Relaxed structures from a DFT study of RhO(CH2CHCH2) adsorbed on Rh(211)

They can include metastable forms and reference structures, such as a clean host or a free molecule. Learned potentials proposed many of the starting structures, and made any amorphous part.

A slab (C3H5ORh73), relaxed in rev-vdW-DF2 with the first 36 atoms held:
82
Lattice="10.4379 0 0 -2.0876 10.227 0 0 0 25" pbc="T T F"
Rh 9.394 0.852 6
Rh 7.307 2.557 6
Rh 5.219 4.261 6
Rh 3.131 5.966 6
Rh 1.044 7.67 6
Rh -1.044 9.375 6
Rh 3.479 0 6.778
Rh 1.392 1.704 6.778
Rh -0.696 3.409 6.778
Rh 7.654 5.114 6.778
Rh 5.567 6.818 6.778
Rh 3.479 8.523 6.778
Rh 5.915 0.852 7.556
Rh 3.827 2.557 7.556
Rh 1.74 4.261 7.556
Rh -0.348 5.966 7.556
Rh 8.002 7.67 7.556
Rh 5.915 9.375 7.556
Rh 0 0 8.334
Rh 8.35 1.704 8.334
Rh 6.263 3.409 8.334
Rh 4.175 5.114 8.334
Rh 2.088 6.818 8.334
Rh 0 8.523 8.334
Rh 2.436 0.852 9.112
Rh 0.348 2.557 9.112
Rh 8.698 4.261 9.112
Rh 6.611 5.966 9.112
Rh 4.523 7.67 9.112
Rh 2.436 9.375 9.112
Rh 6.959 0 9.89
Rh 4.871 1.704 9.89
Rh 2.783 3.409 9.89
Rh 0.696 5.114 9.89
Rh -1.392 6.818 9.89
Rh 6.959 8.523 9.89
Rh 7.293 2.541 10.648
Rh 3.122 5.954 10.646
Rh 9.389 0.845 10.651
Rh 5.203 4.246 10.666
Rh 1.031 7.652 10.664
Rh -1.056 9.359 10.656
Rh 1.383 1.689 11.392
Rh 9.725 3.391 11.396
Rh 7.636 5.096 11.405
Rh 5.549 6.806 11.426
Rh 3.472 8.497 11.429
Rh 1.378 10.207 11.405
Rh 5.928 0.836 12.201
Rh 3.821 2.566 12.203
Rh 1.739 4.258 12.171
Rh -0.342 5.96 12.2
Rh 7.993 7.684 12.206
Rh 5.911 9.369 12.177
Rh 0.013 0.002 13.026
Rh 8.361 1.717 13.02
Rh 6.263 3.394 13.02
Rh 4.215 5.107 13.002
Rh 2.075 6.854 12.993
Rh -0.007 8.521 13.027
Rh 2.425 0.863 13.695
Rh 0.316 2.516 13.678
Rh 8.713 4.25 13.693
Rh 6.643 5.931 13.698
Rh 2.413 9.394 13.709
Rh 4.485 7.644 13.889
Rh 6.929 0.053 14.441
Rh 4.823 1.676 14.421
Rh 9.032 6.758 14.424
Rh 2.756 3.343 14.519
Rh 0.665 5.088 14.506
Rh 6.92 8.483 14.458
Rh 3.039 5.881 15.207
O 1.887 4.447 15.949
C 4.572 7.459 16.06
C 6.119 9.44 16.218
C 5.922 8.023 16.312
H 5.178 10.084 16.332
H 4.532 6.433 16.528
H 3.779 8.11 16.464
H 6.963 9.928 16.714
H 6.644 7.409 16.861

A slab (C3H5ORh73), relaxed in rev-vdW-DF2 with the first 36 atoms held:
82
Lattice="10.4379 0 0 -2.0876 10.227 0 0 0 25" pbc="T T F"
Rh 9.394 0.852 6
Rh 7.307 2.557 6
Rh 5.219 4.261 6
Rh 3.131 5.966 6
Rh 1.044 7.67 6
Rh -1.044 9.375 6
Rh 3.479 0 6.778
Rh 1.392 1.704 6.778
Rh -0.696 3.409 6.778
Rh 7.654 5.114 6.778
Rh 5.567 6.818 6.778
Rh 3.479 8.523 6.778
Rh 5.915 0.852 7.556
Rh 3.827 2.557 7.556
Rh 1.74 4.261 7.556
Rh -0.348 5.966 7.556
Rh 8.002 7.67 7.556
Rh 5.915 9.375 7.556
Rh 0 0 8.334
Rh 8.35 1.704 8.334
Rh 6.263 3.409 8.334
Rh 4.175 5.114 8.334
Rh 2.088 6.818 8.334
Rh 0 8.523 8.334
Rh 2.436 0.852 9.112
Rh 0.348 2.557 9.112
Rh 8.698 4.261 9.112
Rh 6.611 5.966 9.112
Rh 4.523 7.67 9.112
Rh 2.436 9.375 9.112
Rh 6.959 0 9.89
Rh 4.871 1.704 9.89
Rh 2.783 3.409 9.89
Rh 0.696 5.114 9.89
Rh -1.392 6.818 9.89
Rh 6.959 8.523 9.89
Rh 3.121 5.954 10.647
Rh 9.389 0.844 10.653
Rh 7.292 2.541 10.654
Rh 5.204 4.245 10.664
Rh 1.032 7.653 10.665
Rh -1.056 9.359 10.65
Rh 1.378 1.686 11.398
Rh 9.724 3.389 11.399
Rh 7.641 5.096 11.402
Rh 5.544 6.806 11.426
Rh 3.473 8.5 11.429
Rh 1.378 10.209 11.405
Rh 5.924 0.847 12.201
Rh 3.82 2.565 12.205
Rh 1.735 4.26 12.172
Rh -0.337 5.96 12.201
Rh 7.988 7.684 12.2
Rh 5.916 9.377 12.175
Rh 0.011 0.008 13.028
Rh 8.344 1.708 13.038
Rh 6.264 3.406 13.023
Rh 4.215 5.113 13.001
Rh 2.075 6.858 13.001
Rh -0.003 8.524 13.027
Rh 2.425 0.868 13.696
Rh 0.313 2.516 13.681
Rh 8.712 4.256 13.695
Rh 6.636 5.94 13.703
Rh 2.411 9.4 13.704
Rh 4.504 7.634 13.899
Rh 4.822 1.69 14.426
Rh 9.026 6.772 14.421
Rh 6.982 8.475 14.428
Rh 6.913 0.006 14.47
Rh 2.756 3.365 14.512
Rh 0.645 5.083 14.516
Rh 3.046 5.867 15.185
O 1.888 4.45 15.954
C 4.534 7.745 16.066
C 5.385 8.952 16.185
H 6.486 8.768 16.377
H 5.025 6.856 16.494
H 3.531 7.924 16.497
C 6.988 0.011 16.585
H 7.701 0.756 16.948
H 5.98 0.081 17.004

A slab (C3H5ORh73), relaxed in rev-vdW-DF2 with the first 36 atoms held:
82
Lattice="10.4379 0 0 -2.0876 10.227 0 0 0 25" pbc="T T F"
Rh 9.394 0.852 6
Rh 7.307 2.557 6
Rh 5.219 4.261 6
Rh 3.131 5.966 6
Rh 1.044 7.67 6
Rh -1.044 9.375 6
Rh 3.479 0 6.778
Rh 1.392 1.704 6.778
Rh -0.696 3.409 6.778
Rh 7.654 5.114 6.778
Rh 5.567 6.818 6.778
Rh 3.479 8.523 6.778
Rh 5.915 0.852 7.556
Rh 3.827 2.557 7.556
Rh 1.74 4.261 7.556
Rh -0.348 5.966 7.556
Rh 8.002 7.67 7.556
Rh 5.915 9.375 7.556
Rh 0 0 8.334
Rh 8.35 1.704 8.334
Rh 6.263 3.409 8.334
Rh 4.175 5.114 8.334
Rh 2.088 6.818 8.334
Rh 0 8.523 8.334
Rh 2.436 0.852 9.112
Rh 0.348 2.557 9.112
Rh 8.698 4.261 9.112
Rh 6.611 5.966 9.112
Rh 4.523 7.67 9.112
Rh 2.436 9.375 9.112
Rh 6.959 0 9.89
Rh 4.871 1.704 9.89
Rh 2.783 3.409 9.89
Rh 0.696 5.114 9.89
Rh -1.392 6.818 9.89
Rh 6.959 8.523 9.89
Rh 9.384 0.838 10.648
Rh 5.207 4.247 10.648
Rh 3.127 5.961 10.65
Rh 7.295 2.539 10.663
Rh 1.031 7.654 10.652
Rh -1.059 9.357 10.66
Rh 1.369 1.691 11.424
Rh 9.739 3.384 11.424
Rh 7.641 5.09 11.398
Rh 5.555 6.798 11.397
Rh 3.465 8.501 11.398
Rh 1.376 10.204 11.4
Rh 5.921 0.846 12.196
Rh 3.821 2.56 12.182
Rh 1.74 4.268 12.177
Rh -0.344 5.96 12.189
Rh 7.994 7.674 12.2
Rh 5.917 9.369 12.176
Rh 8.335 1.751 12.991
Rh 6.255 3.416 13.028
Rh 4.186 5.118 13.021
Rh 2.085 6.822 13.032
Rh 0.001 8.51 13.026
Rh -2.039 10.216 13.007
Rh 2.475 0.828 13.697
Rh 8.676 4.282 13.7
Rh 6.599 5.97 13.693
Rh 4.49 7.624 13.683
Rh 2.45 9.368 13.693
Rh 0.349 2.489 13.871
Rh 4.855 1.666 14.416
Rh 2.8 3.405 14.431
Rh 9.004 6.788 14.423
Rh 0.644 5.076 14.461
Rh 6.937 8.459 14.544
Rh 4.808 10.192 14.517
Rh 9.242 0.808 15.167
O 6.029 9.54 15.95
C 1.34 3.73 16.055
C 0.683 2.429 16.188
H 1.388 1.615 16.395
H 2.389 3.75 16.472
H 0.794 4.618 16.49
C 9.772 2.174 16.655
H 9.087 3.031 16.68
H 9.688 1.51 17.53

A slab (C3H5ORh73), relaxed in rev-vdW-DF2 with the first 36 atoms held:
82
Lattice="10.4379 0 0 -2.0876 10.227 0 0 0 25" pbc="T T F"
Rh 9.394 0.852 6
Rh 7.307 2.557 6
Rh 5.219 4.261 6
Rh 3.131 5.966 6
Rh 1.044 7.67 6
Rh -1.044 9.375 6
Rh 3.479 0 6.778
Rh 1.392 1.704 6.778
Rh -0.696 3.409 6.778
Rh 7.654 5.114 6.778
Rh 5.567 6.818 6.778
Rh 3.479 8.523 6.778
Rh 5.915 0.852 7.556
Rh 3.827 2.557 7.556
Rh 1.74 4.261 7.556
Rh -0.348 5.966 7.556
Rh 8.002 7.67 7.556
Rh 5.915 9.375 7.556
Rh 0 0 8.334
Rh 8.35 1.704 8.334
Rh 6.263 3.409 8.334
Rh 4.175 5.114 8.334
Rh 2.088 6.818 8.334
Rh 0 8.523 8.334
Rh 2.436 0.852 9.112
Rh 0.348 2.557 9.112
Rh 8.698 4.261 9.112
Rh 6.611 5.966 9.112
Rh 4.523 7.67 9.112
Rh 2.436 9.375 9.112
Rh 6.959 0 9.89
Rh 4.871 1.704 9.89
Rh 2.783 3.409 9.89
Rh 0.696 5.114 9.89
Rh -1.392 6.818 9.89
Rh 6.959 8.523 9.89
Rh 7.296 2.543 10.648
Rh 3.12 5.951 10.648
Rh 1.04 7.666 10.65
Rh 9.379 0.835 10.661
Rh 5.208 4.243 10.663
Rh -1.057 9.358 10.652
Rh 1.376 1.682 11.4
Rh 9.719 3.396 11.424
Rh 7.651 5.088 11.424
Rh 5.553 6.795 11.398
Rh 3.468 8.503 11.397
Rh 1.377 10.206 11.398
Rh 5.916 0.846 12.176
Rh 3.833 2.551 12.195
Rh 1.734 4.264 12.182
Rh -0.348 5.972 12.177
Rh 8.007 7.664 12.19
Rh 5.906 9.379 12.201
Rh 8.399 1.693 13.007
Rh 6.247 3.455 12.991
Rh 4.167 5.121 13.028
Rh 2.097 6.822 13.021
Rh -0.003 8.527 13.031
Rh 8.351 10.215 13.026
Rh 2.449 0.846 13.693
Rh 0.387 2.533 13.697
Rh 6.588 5.988 13.699
Rh 4.511 7.675 13.693
Rh 2.402 9.329 13.683
Rh 8.698 4.194 13.873
Rh 2.767 3.372 14.416
Rh 0.71 5.111 14.431
Rh 6.915 8.493 14.422
Rh 4.807 1.669 14.517
Rh 8.993 6.783 14.459
Rh 4.848 10.164 14.544
Rh 7.154 2.51 15.167
O 6.027 1.017 15.951
C -0.745 5.434 16.055
C 9.036 4.133 16.187
H 9.742 3.32 16.395
H 0.297 5.462 16.483
H 9.136 6.322 16.479
C 7.687 3.877 16.653
H 7.003 4.736 16.678
H 7.602 3.214 17.528
